Relaxed structures from a DFT study of these cases:
- a 2-atom Ir cluster on α-cristobalite SiO2(101) with 4.9 single silanols per nm²
- a single Ir adatom on α-cristobalite SiO2(101) with 4.9 single silanols per nm²
- a 3-atom Ir cluster on α-cristobalite SiO2(101) with 4.9 single silanols per nm²
- a 4-atom Ir cluster on α-cristobalite SiO2(101) with 4.9 single silanols per nm²
- a 5-atom Ir cluster on α-cristobalite SiO2(101) with 4.9 single silanols per nm²
- a 6-atom Ir cluster on α-cristobalite SiO2(101) with 4.9 single silanols per nm²

They can include metastable forms and reference structures, such as a clean host or a free molecule. Learned potentials proposed many of the starting structures, and made any amorphous part.

A slab (H16Ir3O64Si32, net moment 3 μB), relaxed in r2SCAN+rVV10 with the first 40 atoms held:
115
Lattice="12.8567 0 0 -2.0524 12.6918 0 0 0 26.8" pbc="T T F"
H 7.08 2.814 2
H 3.353 5.987 2
H -0.375 9.16 2
H 8.755 12.333 2
H 1.73 0.184 2.474
H 10.859 3.357 2.474
H 7.132 6.53 2.474
H 3.405 9.703 2.474
O 5.86 1.102 3.332
O 2.133 4.275 3.332
O 11.262 7.448 3.332
O 7.535 10.621 3.332
Si 6.589 2.542 3.355
Si 2.862 5.715 3.355
Si -0.866 8.888 3.355
Si 8.264 12.061 3.355
Si 2.254 0.294 3.843
O 9.267 0.518 3.774
Si 11.383 3.467 3.843
O 5.539 3.691 3.774
Si 7.656 6.64 3.843
O 1.812 6.864 3.774
Si 3.929 9.813 3.843
O 10.941 10.037 3.774
O 0 2.816 3.898
O 9.129 5.989 3.898
O 5.402 9.162 3.898
O 1.675 12.335 3.898
Si 5.232 0.017 4.345
O 2.383 1.84 4.29
Si 1.505 3.19 4.345
O 11.512 5.013 4.29
Si 10.634 6.363 4.345
O 7.785 8.186 4.29
Si 6.907 9.536 4.345
O 4.058 11.359 4.29
O 7.806 2.578 4.414
O 4.078 5.75 4.414
O 0.351 8.923 4.414
O 9.48 12.096 4.414
Si 1.645 8.062 4.834
Si 10.783 11.242 4.844
Si 9.108 1.72 4.858
O 10.408 2.675 4.864
Si 5.377 4.893 4.852
O 6.678 5.851 4.864
O 2.95 9.02 4.867
O -0.768 12.192 4.865
O 1.524 3.866 5.81
O 10.643 7.005 5.827
O 6.963 10.171 5.832
O 5.216 0.567 5.866
O 5.197 4.312 6.349
O 1.394 7.42 6.28
O 10.607 10.678 6.346
O 8.94 1.158 6.368
O 0.19 2.107 7.17
O 9.258 5.287 7.247
Si 0.89 3.573 7.266
Si 10.087 6.678 7.304
O 5.586 8.472 7.252
Si 6.339 9.897 7.289
Si 4.677 0.361 7.371
O 1.925 11.607 7.569
O 3.642 1.544 7.719
O -0.18 4.664 7.724
O 9.082 7.884 7.749
O 5.326 11.092 7.666
O 3.525 6.912 7.777
Si 2.021 7.5 7.758
Si 9.488 1.334 7.888
Si 5.734 4.484 7.866
Si -1.693 10.883 7.851
O 7.195 3.83 8.047
O -0.245 10.195 8.011
O 10.973 0.726 8.058
O 2.139 9.062 8.177
Si 12.516 1.106 8.32
O 9.58 2.886 8.322
O 5.888 6.042 8.284
Si 4.981 7.378 8.271
O -1.53 12.432 8.263
O 5.921 0.483 8.4
O 2.094 3.56 8.351
Si 8.717 4.253 8.376
O 11.269 6.622 8.377
O 7.498 9.866 8.419
Si 1.289 10.399 8.438
O 1.151 6.591 8.729
Si 3.406 2.747 8.781
O 4.698 3.717 8.844
Si 8.876 9.107 8.767
O 10.063 10.187 8.811
Si 5.136 12.252 8.784
O 8.503 0.494 8.862
Si -0.276 5.825 8.932
O 4.988 8.099 9.737
O -0.144 1.825 9.781
O 8.776 4.961 9.839
O 1.41 10.753 10.062
H 0.715 1.679 10.201
H -0.315 3.812 10.211
H 9.631 5.178 10.231
O 4.744 11.574 10.215
O 3.047 2.157 10.258
O -0.405 4.783 10.255
O 8.764 8.578 10.344
H 2.296 11.004 10.367
H 4.557 7.635 10.459
H 8.335 7.725 10.491
H 5.227 10.78 10.465
H 3.753 1.798 10.799
Ir 10.865 8.529 11.109
Ir 0.312 8.984 11.112
Ir -0.475 6.744 11.264

A slab (H16Ir3O64Si32, net moment 3 μB), relaxed in r2SCAN+rVV10 with the first 40 atoms held:
115
Lattice="12.8567 0 0 -2.0524 12.6918 0 0 0 26.8" pbc="T T F"
H 7.08 2.814 2
H 3.353 5.987 2
H -0.375 9.16 2
H 8.755 12.333 2
H 1.73 0.184 2.474
H 10.859 3.357 2.474
H 7.132 6.53 2.474
H 3.405 9.703 2.474
O 5.86 1.102 3.332
O 2.133 4.275 3.332
O 11.262 7.448 3.332
O 7.535 10.621 3.332
Si 6.589 2.542 3.355
Si 2.862 5.715 3.355
Si -0.866 8.888 3.355
Si 8.264 12.061 3.355
Si 2.254 0.294 3.843
O 9.267 0.518 3.774
Si 11.383 3.467 3.843
O 5.539 3.691 3.774
Si 7.656 6.64 3.843
O 1.812 6.864 3.774
Si 3.929 9.813 3.843
O 10.941 10.037 3.774
O 0 2.816 3.898
O 9.129 5.989 3.898
O 5.402 9.162 3.898
O 1.675 12.335 3.898
Si 5.232 0.017 4.345
O 2.383 1.84 4.29
Si 1.505 3.19 4.345
O 11.512 5.013 4.29
Si 10.634 6.363 4.345
O 7.785 8.186 4.29
Si 6.907 9.536 4.345
O 4.058 11.359 4.29
O 7.806 2.578 4.414
O 4.078 5.75 4.414
O 0.351 8.923 4.414
O 9.48 12.096 4.414
Si 9.106 1.718 4.845
Si 10.777 11.236 4.848
O 10.409 2.67 4.864
Si 5.375 4.89 4.854
O 6.677 5.846 4.862
Si 1.652 8.066 4.854
O 2.952 9.025 4.863
O -0.776 12.192 4.866
O 5.265 0.652 5.829
O 1.509 3.856 5.814
O 10.687 7.014 5.816
O 6.914 10.168 5.836
O 8.938 1.097 6.331
O 5.165 4.298 6.344
O 10.555 10.658 6.339
O 1.479 7.507 6.358
O 9.114 5.472 7.23
Si 4.605 0.435 7.278
O 0.141 2.217 7.306
Si 0.883 3.663 7.284
Si 10.007 6.815 7.261
O 5.502 8.559 7.344
Si 6.304 9.96 7.313
O 1.75 11.724 7.279
O 3.599 1.652 7.606
O -0.15 4.839 7.642
O 9.044 8.078 7.556
O 5.33 11.209 7.669
Si 9.481 1.452 7.814
Si 11.094 10.855 7.849
Si 5.694 4.505 7.864
Si 1.966 7.713 7.891
O 9.602 3.04 7.983
O 7.161 3.861 8.041
O -0.297 10.21 8.008
O 10.922 0.771 8.079
O 3.434 7.089 8.12
O 5.818 6.075 8.211
O -1.602 12.431 8.191
Si 12.472 1.101 8.335
Si 8.687 4.341 8.312
O 2.096 9.283 8.277
O 5.776 0.456 8.402
O 2.084 3.692 8.362
O 11.152 6.789 8.398
Si 4.98 7.443 8.411
O 7.482 10.005 8.421
Si 1.222 10.633 8.353
Si 3.363 2.786 8.741
O 8.389 0.729 8.826
Si -0.367 5.965 8.808
O 0.9 6.972 8.842
Si 8.801 9.128 8.759
Si 5.071 12.352 8.773
O 4.669 3.729 8.856
O 10.066 10.138 8.868
O 8.932 5.027 9.754
O 1.359 11.347 9.813
O -0.115 1.663 9.88
O 5.164 8.007 9.919
H 0.818 1.8 10.137
O 2.915 2.055 10.134
O 8.476 8.353 10.148
O -0.49 5.322 10.277
H 8.867 7.479 10.276
H 6.065 8.034 10.262
O 4.874 11.82 10.288
H 3.364 1.236 10.37
H 11.626 4.715 10.481
H 1.71 10.822 10.536
H 8.984 4.452 10.563
H 5.615 11.408 10.741
Ir 8.869 1.718 10.79
Ir 11.11 2.382 11.141
Ir 9.395 3.197 12.541

A slab (H16Ir3O64Si32, net moment 3 μB), relaxed in r2SCAN+rVV10 with the first 40 atoms held:
115
Lattice="12.8567 0 0 -2.0524 12.6918 0 0 0 26.8" pbc="T T F"
H 7.08 2.814 2
H 3.353 5.987 2
H -0.375 9.16 2
H 8.755 12.333 2
H 1.73 0.184 2.474
H 10.859 3.357 2.474
H 7.132 6.53 2.474
H 3.405 9.703 2.474
O 5.86 1.102 3.332
O 2.133 4.275 3.332
O 11.262 7.448 3.332
O 7.535 10.621 3.332
Si 6.589 2.542 3.355
Si 2.862 5.715 3.355
Si -0.866 8.888 3.355
Si 8.264 12.061 3.355
Si 2.254 0.294 3.843
O 9.267 0.518 3.774
Si 11.383 3.467 3.843
O 5.539 3.691 3.774
Si 7.656 6.64 3.843
O 1.812 6.864 3.774
Si 3.929 9.813 3.843
O 10.941 10.037 3.774
O 0 2.816 3.898
O 9.129 5.989 3.898
O 5.402 9.162 3.898
O 1.675 12.335 3.898
Si 5.232 0.017 4.345
O 2.383 1.84 4.29
Si 1.505 3.19 4.345
O 11.512 5.013 4.29
Si 10.634 6.363 4.345
O 7.785 8.186 4.29
Si 6.907 9.536 4.345
O 4.058 11.359 4.29
O 7.806 2.578 4.414
O 4.078 5.75 4.414
O 0.351 8.923 4.414
O 9.48 12.096 4.414
Si 5.376 4.891 4.848
Si 1.651 8.063 4.845
Si 9.106 1.72 4.853
O 10.407 2.679 4.862
O 6.678 5.848 4.864
O 2.954 9.016 4.862
Si 10.777 11.236 4.854
O -0.778 12.192 4.861
O 5.278 0.666 5.817
O 1.512 3.824 5.834
O 10.664 7.005 5.825
O 6.909 10.204 5.813
O 5.171 4.311 6.341
O 1.481 7.443 6.332
O 10.568 10.646 6.343
O 8.934 1.158 6.355
O 1.656 11.823 7.241
Si 4.601 0.475 7.265
O 0.099 2.208 7.336
Si 0.896 3.613 7.308
O 9.205 5.373 7.262
Si 9.996 6.782 7.27
O 5.522 8.58 7.303
Si 6.277 10.018 7.279
O 3.642 1.742 7.56
O 8.988 7.994 7.603
O 5.252 11.202 7.634
O -0.085 4.858 7.661
Si 2.018 7.797 7.817
Si 9.422 1.372 7.887
Si 5.695 4.524 7.856
Si 11.093 10.85 7.865
O 7.16 3.89 8.05
O 2.138 9.385 7.984
O -0.298 10.208 8.047
O 10.888 0.744 8.12
O 3.459 7.118 8.082
O 5.85 6.104 8.183
O -1.642 12.42 8.216
O 9.562 2.944 8.256
Si 5.007 7.46 8.334
Si 1.229 10.688 8.319
O 5.748 0.454 8.399
Si 12.433 1.099 8.409
O 2.07 3.664 8.419
Si 8.689 4.293 8.359
O 11.167 6.802 8.395
O 7.477 10.039 8.359
Si 8.755 9.133 8.735
O 8.353 0.639 8.84
Si 3.395 2.797 8.758
Si -0.344 6.003 8.762
O 0.925 7.064 8.825
Si 5.035 12.322 8.805
O 4.655 3.811 8.864
O 10.063 10.071 8.851
O 8.842 4.979 9.83
O 1.48 11.365 9.762
O -0.234 1.675 9.912
O 5.285 8.019 9.878
H 6.219 8.156 10.133
O 8.3 8.407 10.129
O 3.064 2.034 10.152
H 3.502 1.191 10.322
H 0.669 1.694 10.254
O -0.567 5.462 10.272
O 4.915 11.671 10.271
H 9.541 4.644 10.399
H 8.751 7.592 10.378
H 4.179 11.058 10.471
H 1.529 10.787 10.568
H 0.161 5.034 10.73
Ir 1.413 8.045 10.793
Ir 3.651 8.722 11.14
Ir 1.929 9.536 12.537

A slab (H16Ir3O64Si32, net moment 3 μB), relaxed in r2SCAN+rVV10 with the first 40 atoms held:
115
Lattice="12.8567 0 0 -2.0524 12.6918 0 0 0 26.8" pbc="T T F"
H 7.08 2.814 2
H 3.353 5.987 2
H -0.375 9.16 2
H 8.755 12.333 2
H 1.73 0.184 2.474
H 10.859 3.357 2.474
H 7.132 6.53 2.474
H 3.405 9.703 2.474
O 5.86 1.102 3.332
O 2.133 4.275 3.332
O 11.262 7.448 3.332
O 7.535 10.621 3.332
Si 6.589 2.542 3.355
Si 2.862 5.715 3.355
Si -0.866 8.888 3.355
Si 8.264 12.061 3.355
Si 2.254 0.294 3.843
O 9.267 0.518 3.774
Si 11.383 3.467 3.843
O 5.539 3.691 3.774
Si 7.656 6.64 3.843
O 1.812 6.864 3.774
Si 3.929 9.813 3.843
O 10.941 10.037 3.774
O 0 2.816 3.898
O 9.129 5.989 3.898
O 5.402 9.162 3.898
O 1.675 12.335 3.898
Si 5.232 0.017 4.345
O 2.383 1.84 4.29
Si 1.505 3.19 4.345
O 11.512 5.013 4.29
Si 10.634 6.363 4.345
O 7.785 8.186 4.29
Si 6.907 9.536 4.345
O 4.058 11.359 4.29
O 7.806 2.578 4.414
O 4.078 5.75 4.414
O 0.351 8.923 4.414
O 9.48 12.096 4.414
Si 9.095 1.719 4.845
Si 5.377 4.894 4.84
O 10.41 2.663 4.871
O 6.683 5.846 4.864
Si 1.652 8.061 4.851
O 2.951 9.021 4.864
Si 10.78 11.24 4.864
O -0.774 12.196 4.864
O 5.229 0.657 5.829
O 1.577 3.786 5.843
O 10.676 6.971 5.842
O 6.96 10.194 5.815
O 8.795 1.157 6.329
O 5.165 4.307 6.32
O 1.479 7.44 6.333
O 10.608 10.719 6.389
O 5.535 8.489 7.186
Si 4.622 0.436 7.31
O 0.121 2.158 7.308
Si 0.954 3.555 7.306
O 9.296 5.284 7.305
Si 10.069 6.706 7.311
Si 6.305 9.909 7.256
O 1.783 11.713 7.322
O -0.082 4.765 7.592
O 5.271 11.088 7.621
O 3.64 1.647 7.709
O 9.047 7.902 7.667
O 10.842 0.632 7.833
Si 9.364 1.286 7.831
Si 5.721 4.521 7.82
Si 2.012 7.671 7.847
Si 11.088 10.881 7.935
O 7.173 3.823 7.963
O 3.489 7.061 8.069
O -0.289 10.288 8.144
O 5.914 6.087 8.175
O 2.098 9.243 8.164
Si 12.308 1.085 8.3
O 9.531 2.828 8.303
Si 5.038 7.436 8.318
O 5.834 0.434 8.381
Si 8.689 4.212 8.351
O 11.246 6.706 8.424
O 7.47 9.906 8.378
Si 1.272 10.612 8.4
O -1.723 12.44 8.405
O 2.072 3.553 8.466
O 4.678 3.841 8.824
Si -0.261 5.876 8.755
O 0.993 6.891 8.84
Si 8.786 9.055 8.774
Si 5.051 12.214 8.764
O 8.411 0.479 8.852
Si 3.456 2.777 8.871
O 10.056 10.048 8.859
O 12.131 1.848 9.779
H 12.154 2.822 9.808
O 8.818 4.921 9.812
O 5.247 8.104 9.79
O 1.488 11.122 9.917
O -0.449 5.039 10.143
H 6.146 8.063 10.143
O 8.407 8.373 10.204
H 2.385 11.32 10.213
O 4.686 11.511 10.184
O 3.429 2.204 10.355
H 5.039 10.632 10.353
H 8.887 7.577 10.453
H 8.645 4.387 10.591
H 0.129 5.211 10.889
H 0.509 12.504 11.494
Ir -0.147 1.209 11.738
Ir 2.327 1.315 11.673
Ir 1.051 0.748 13.618

A slab (H16Ir3O64Si32, net moment 3 μB), relaxed in PBEsol with the first 40 atoms held:
115
Lattice="12.8567 0 0 -2.0524 12.6918 0 0 0 26.8" pbc="T T F"
H 7.08 2.814 2
H 3.353 5.987 2
H -0.375 9.16 2
H 8.755 12.333 2
H 1.73 0.184 2.474
H 10.859 3.357 2.474
H 7.132 6.53 2.474
H 3.405 9.703 2.474
O 5.86 1.102 3.332
O 2.133 4.275 3.332
O 11.262 7.448 3.332
O 7.535 10.621 3.332
Si 6.589 2.542 3.355
Si 2.862 5.715 3.355
Si -0.866 8.888 3.355
Si 8.264 12.061 3.355
Si 2.254 0.294 3.843
O 9.267 0.518 3.774
Si 11.383 3.467 3.843
O 5.539 3.691 3.774
Si 7.656 6.64 3.843
O 1.812 6.864 3.774
Si 3.929 9.813 3.843
O 10.941 10.037 3.774
O 0 2.816 3.898
O 9.129 5.989 3.898
O 5.402 9.162 3.898
O 1.675 12.335 3.898
Si 5.232 0.017 4.345
O 2.383 1.84 4.29
Si 1.505 3.19 4.345
O 11.512 5.013 4.29
Si 10.634 6.363 4.345
O 7.785 8.186 4.29
Si 6.907 9.536 4.345
O 4.058 11.359 4.29
O 7.806 2.578 4.414
O 4.078 5.75 4.414
O 0.351 8.923 4.414
O 9.48 12.096 4.414
Si 5.378 4.889 4.85
Si 9.108 1.719 4.866
O 10.411 2.681 4.881
O 6.683 5.854 4.884
Si 1.653 8.069 4.852
O 2.968 9.015 4.882
Si 10.788 11.238 4.872
O -0.767 12.198 4.878
O 5.269 0.711 5.807
O 1.487 3.847 5.83
O 10.7 7.019 5.827
O 6.856 10.005 5.907
O 5.167 4.265 6.322
O 8.945 1.134 6.374
O 1.432 7.524 6.361
O 10.642 10.684 6.395
O 1.93 11.615 7.179
Si 4.655 0.406 7.274
O 0.168 2.148 7.347
Si 1.002 3.54 7.346
O 9.361 5.324 7.294
Si 10.111 6.759 7.306
Si 6.386 9.881 7.453
O 3.56 1.482 7.734
O 9.081 7.947 7.691
Si 5.789 4.34 7.813
O 0.002 4.74 7.84
O 5.666 8.473 7.85
O 5.361 11.093 7.759
Si 9.514 1.315 7.891
O 7.309 3.779 7.863
O 3.476 6.986 7.92
Si 2.032 7.722 7.854
Si -1.645 10.876 7.916
O 10.968 0.641 8.082
O -0.155 10.259 8.092
O 9.689 2.88 8.296
O 2.259 3.51 8.338
Si 8.787 4.223 8.324
O 5.876 5.899 8.281
O 2.261 9.265 8.292
O 5.872 0.433 8.351
O 11.282 6.753 8.422
O 7.671 10.059 8.427
Si 1.393 10.636 8.355
O -1.542 12.427 8.358
Si 12.483 1.098 8.467
Si 4.951 7.192 8.524
O 4.945 3.406 8.793
Si 8.921 9.105 8.827
Si 5.121 12.305 8.814
O 8.474 0.578 8.905
Si -0.213 5.975 8.852
O 0.974 7.058 8.88
O 10.245 10.032 8.913
Si 3.507 2.636 8.953
O 8.876 4.91 9.822
O 1.606 11.375 9.816
O 12.511 1.727 9.961
H 3.419 0.567 10.226
O 4.766 7.354 10.194
H 2.515 11.305 10.177
O 3.572 1.547 10.28
H 0.407 2.271 10.294
O 8.55 8.432 10.269
O 4.718 11.724 10.295
O -0.57 5.546 10.443
H 8.958 7.568 10.443
H 8.403 4.431 10.523
H 11.412 5.153 10.638
H 5.529 7.686 10.703
H 5.434 11.505 10.912
Ir 3.509 5.729 11.099
Ir 1.306 4.904 11.2
Ir 3.11 3.39 11.251

A slab (H16Ir3O64Si32, net moment 3 μB), relaxed in rev-vdW-DF2 with the first 40 atoms held:
115
Lattice="12.8567 0 0 -2.0524 12.6918 0 0 0 26.8" pbc="T T F"
H 7.08 2.814 2
H 3.353 5.987 2
H -0.375 9.16 2
H 8.755 12.333 2
H 1.73 0.184 2.474
H 10.859 3.357 2.474
H 7.132 6.53 2.474
H 3.405 9.703 2.474
O 5.86 1.102 3.332
O 2.133 4.275 3.332
O 11.262 7.448 3.332
O 7.535 10.621 3.332
Si 6.589 2.542 3.355
Si 2.862 5.715 3.355
Si -0.866 8.888 3.355
Si 8.264 12.061 3.355
Si 2.254 0.294 3.843
O 9.267 0.518 3.774
Si 11.383 3.467 3.843
O 5.539 3.691 3.774
Si 7.656 6.64 3.843
O 1.812 6.864 3.774
Si 3.929 9.813 3.843
O 10.941 10.037 3.774
O 0 2.816 3.898
O 9.129 5.989 3.898
O 5.402 9.162 3.898
O 1.675 12.335 3.898
Si 5.232 0.017 4.345
O 2.383 1.84 4.29
Si 1.505 3.19 4.345
O 11.512 5.013 4.29
Si 10.634 6.363 4.345
O 7.785 8.186 4.29
Si 6.907 9.536 4.345
O 4.058 11.359 4.29
O 7.806 2.578 4.414
O 4.078 5.75 4.414
O 0.351 8.923 4.414
O 9.48 12.096 4.414
Si 9.106 1.715 4.869
O 10.412 2.679 4.891
Si 5.377 4.887 4.857
O 6.685 5.852 4.894
Si 1.653 8.066 4.859
O 2.968 9.017 4.892
Si 10.784 11.235 4.876
O -0.766 12.195 4.89
O 5.272 0.697 5.82
O 1.499 3.84 5.841
O 10.686 7.022 5.833
O 6.88 10.067 5.886
O 5.154 4.247 6.325
O 8.921 1.107 6.366
O 1.442 7.496 6.362
O 10.604 10.657 6.388
O 1.899 11.605 7.193
Si 4.64 0.395 7.285
O 0.16 2.108 7.316
Si 0.973 3.519 7.345
O 9.347 5.296 7.28
Si 10.075 6.747 7.306
Si 6.363 9.888 7.414
O 3.546 1.488 7.722
O 9.03 7.924 7.698
O 5.671 8.438 7.69
O 5.309 11.075 7.744
Si 5.786 4.318 7.817
O -0.05 4.711 7.825
Si 9.508 1.277 7.879
O 7.3 3.724 7.861
O 3.495 6.95 7.947
Si 2.048 7.68 7.86
Si -1.66 10.826 7.904
O 10.962 0.581 8.039
O -0.174 10.179 8.033
O 9.702 2.846 8.274
Si 8.783 4.183 8.313
O 5.905 5.881 8.274
O 2.264 9.232 8.294
Si 1.364 10.588 8.34
O -1.529 12.382 8.347
O 5.838 0.408 8.392
Si 12.475 1.045 8.431
O 2.189 3.489 8.399
O 11.245 6.751 8.433
O 7.626 10.054 8.428
Si 4.997 7.198 8.489
O 4.913 3.402 8.796
Si -0.251 5.959 8.832
Si 8.874 9.094 8.829
Si 5.102 12.276 8.829
O 8.463 0.55 8.896
O 0.974 7.002 8.865
O 10.221 9.996 8.912
Si 3.474 2.63 8.957
O 8.87 4.872 9.813
O 1.516 11.311 9.82
O 12.465 1.689 9.927
O 4.919 7.491 10.144
H 3.403 0.576 10.235
O 3.412 1.564 10.278
H 0.393 2.137 10.302
O 8.466 8.44 10.278
H 2.335 11.1 10.305
O 4.777 11.67 10.319
O -0.507 5.508 10.432
H 8.381 4.419 10.521
H 8.973 7.663 10.564
H 5.733 7.827 10.568
H 11.503 5.083 10.669
H 5.519 11.557 10.931
Ir 3.684 5.816 11.19
Ir 3.219 3.474 11.328
Ir 1.444 5.032 11.297

A slab (H16Ir3O64Si32, net moment 3 μB), relaxed in PBEsol with the first 40 atoms held:
115
Lattice="12.8567 0 0 -2.0524 12.6918 0 0 0 26.8" pbc="T T F"
H 7.08 2.814 2
H 3.353 5.987 2
H -0.375 9.16 2
H 8.755 12.333 2
H 1.73 0.184 2.474
H 10.859 3.357 2.474
H 7.132 6.53 2.474
H 3.405 9.703 2.474
O 5.86 1.102 3.332
O 2.133 4.275 3.332
O 11.262 7.448 3.332
O 7.535 10.621 3.332
Si 6.589 2.542 3.355
Si 2.862 5.715 3.355
Si -0.866 8.888 3.355
Si 8.264 12.061 3.355
Si 2.254 0.294 3.843
O 9.267 0.518 3.774
Si 11.383 3.467 3.843
O 5.539 3.691 3.774
Si 7.656 6.64 3.843
O 1.812 6.864 3.774
Si 3.929 9.813 3.843
O 10.941 10.037 3.774
O 0 2.816 3.898
O 9.129 5.989 3.898
O 5.402 9.162 3.898
O 1.675 12.335 3.898
Si 5.232 0.017 4.345
O 2.383 1.84 4.29
Si 1.505 3.19 4.345
O 11.512 5.013 4.29
Si 10.634 6.363 4.345
O 7.785 8.186 4.29
Si 6.907 9.536 4.345
O 4.058 11.359 4.29
O 7.806 2.578 4.414
O 4.078 5.75 4.414
O 0.351 8.923 4.414
O 9.48 12.096 4.414
Si 9.11 1.72 4.869
O 10.414 2.682 4.878
Si 5.378 4.889 4.863
O 6.685 5.849 4.882
Si 1.653 8.062 4.865
O 2.962 9.015 4.879
Si 10.778 11.233 4.868
O -0.773 12.193 4.879
O 5.289 0.659 5.827
O 1.509 3.818 5.847
O 10.669 7.008 5.833
O 6.906 10.207 5.82
O 8.952 1.18 6.391
O 5.166 4.319 6.369
O 1.479 7.466 6.372
O 10.56 10.642 6.366
Si 4.586 0.485 7.273
Si 0.89 3.616 7.328
O 9.188 5.374 7.268
Si 9.985 6.785 7.276
O 5.514 8.594 7.338
Si 6.268 10.039 7.294
O 1.598 11.857 7.255
O 0.071 2.218 7.37
O 3.643 1.781 7.53
O 8.964 8.001 7.595
O 5.242 11.233 7.639
O -0.08 4.885 7.669
Si 9.409 1.402 7.942
Si 5.671 4.533 7.899
Si 2.014 7.846 7.867
Si 11.073 10.846 7.902
O 2.149 9.444 7.991
O 7.142 3.899 8.117
O 3.45 7.133 8.128
O -0.315 10.201 8.104
O 10.871 0.771 8.232
O 5.837 6.115 8.234
O 9.556 2.978 8.329
O -1.664 12.42 8.255
O 5.717 0.462 8.433
Si 8.672 4.328 8.409
O 11.148 6.819 8.419
Si 5.002 7.483 8.389
O 7.475 10.08 8.376
Si 1.207 10.729 8.367
Si 12.433 1.116 8.477
O 2.057 3.676 8.455
Si 8.726 9.127 8.746
Si 3.381 2.784 8.776
Si -0.363 6.01 8.789
Si 5.014 12.331 8.839
O 8.32 0.674 8.884
O 4.634 3.815 8.919
O 0.903 7.096 8.877
O 10.047 10.053 8.9
O 1.449 11.441 9.802
O 8.826 5.063 9.869
O 5.341 8.036 9.935
O -0.154 1.689 9.977
O 3.029 1.956 10.139
H 6.308 8.192 10.144
O 8.21 8.357 10.115
H 3.395 1.05 10.216
H 0.788 1.708 10.244
O -0.616 5.449 10.295
H 8.581 7.466 10.271
O 4.906 11.671 10.306
H 9.614 4.819 10.384
H 4.191 10.999 10.495
H 1.563 10.856 10.639
H 0.078 4.917 10.718
Ir 1.488 8.094 10.737
Ir 3.722 8.776 11.11
Ir 1.971 9.658 12.421

A slab (H16Ir3O64Si32, net moment 3 μB), relaxed in rev-vdW-DF2 with the first 40 atoms held:
115
Lattice="12.8567 0 0 -2.0524 12.6918 0 0 0 26.8" pbc="T T F"
H 7.08 2.814 2
H 3.353 5.987 2
H -0.375 9.16 2
H 8.755 12.333 2
H 1.73 0.184 2.474
H 10.859 3.357 2.474
H 7.132 6.53 2.474
H 3.405 9.703 2.474
O 5.86 1.102 3.332
O 2.133 4.275 3.332
O 11.262 7.448 3.332
O 7.535 10.621 3.332
Si 6.589 2.542 3.355
Si 2.862 5.715 3.355
Si -0.866 8.888 3.355
Si 8.264 12.061 3.355
Si 2.254 0.294 3.843
O 9.267 0.518 3.774
Si 11.383 3.467 3.843
O 5.539 3.691 3.774
Si 7.656 6.64 3.843
O 1.812 6.864 3.774
Si 3.929 9.813 3.843
O 10.941 10.037 3.774
O 0 2.816 3.898
O 9.129 5.989 3.898
O 5.402 9.162 3.898
O 1.675 12.335 3.898
Si 5.232 0.017 4.345
O 2.383 1.84 4.29
Si 1.505 3.19 4.345
O 11.512 5.013 4.29
Si 10.634 6.363 4.345
O 7.785 8.186 4.29
Si 6.907 9.536 4.345
O 4.058 11.359 4.29
O 7.806 2.578 4.414
O 4.078 5.75 4.414
O 0.351 8.923 4.414
O 9.48 12.096 4.414
Si 9.108 1.716 4.873
O 10.415 2.68 4.889
Si 5.377 4.886 4.868
O 6.686 5.849 4.892
Si 1.652 8.059 4.866
O 2.963 9.017 4.89
Si 10.777 11.232 4.874
O -0.77 12.193 4.889
O 5.282 0.671 5.829
O 1.516 3.83 5.845
O 10.666 7.013 5.835
O 6.909 10.208 5.825
O 8.925 1.147 6.383
O 5.158 4.299 6.369
O 1.472 7.435 6.363
O 10.555 10.632 6.369
Si 4.598 0.471 7.285
Si 0.894 3.608 7.326
O 9.208 5.353 7.276
Si 9.99 6.779 7.286
O 5.529 8.559 7.329
Si 6.272 10.016 7.301
O 1.661 11.802 7.261
O 0.108 2.186 7.354
O 3.616 1.735 7.576
O 8.958 7.987 7.618
O -0.112 4.85 7.674
O 5.227 11.197 7.655
Si 9.433 1.353 7.922
Si 5.702 4.498 7.892
Si 2.027 7.777 7.859
Si 11.101 10.823 7.899
O 2.179 9.371 8.043
O 10.9 0.698 8.144
O 7.171 3.839 8.07
O 3.47 7.071 8.118
O -0.286 10.155 8.064
O 5.886 6.082 8.233
O 9.602 2.931 8.304
O -1.604 12.398 8.262
O 5.743 0.471 8.438
Si 12.449 1.077 8.447
Si 8.7 4.275 8.395
O 11.158 6.819 8.428
Si 5.022 7.438 8.379
O 7.475 10.06 8.393
Si 1.236 10.672 8.36
O 2.066 3.684 8.455
Si 3.382 2.783 8.798
Si -0.362 5.987 8.799
Si 8.742 9.122 8.772
Si 5.027 12.315 8.849
O 8.36 0.629 8.893
O 4.663 3.787 8.92
O 0.929 7.041 8.881
O 10.071 10.046 8.905
O 1.457 11.372 9.81
O 8.834 4.981 9.872
O 5.3 8.007 9.933
O -0.228 1.666 9.959
O 3.026 2.004 10.193
H 6.249 8.141 10.185
O 8.265 8.382 10.168
H 3.441 1.134 10.341
H 0.684 1.68 10.304
O -0.612 5.43 10.311
O 4.907 11.659 10.323
H 9.546 4.654 10.446
H 8.699 7.54 10.397
H 4.188 11.002 10.514
H 1.511 10.794 10.633
H 0.111 4.965 10.766
Ir 1.425 8.017 10.846
Ir 3.674 8.706 11.212
Ir 1.923 9.545 12.584
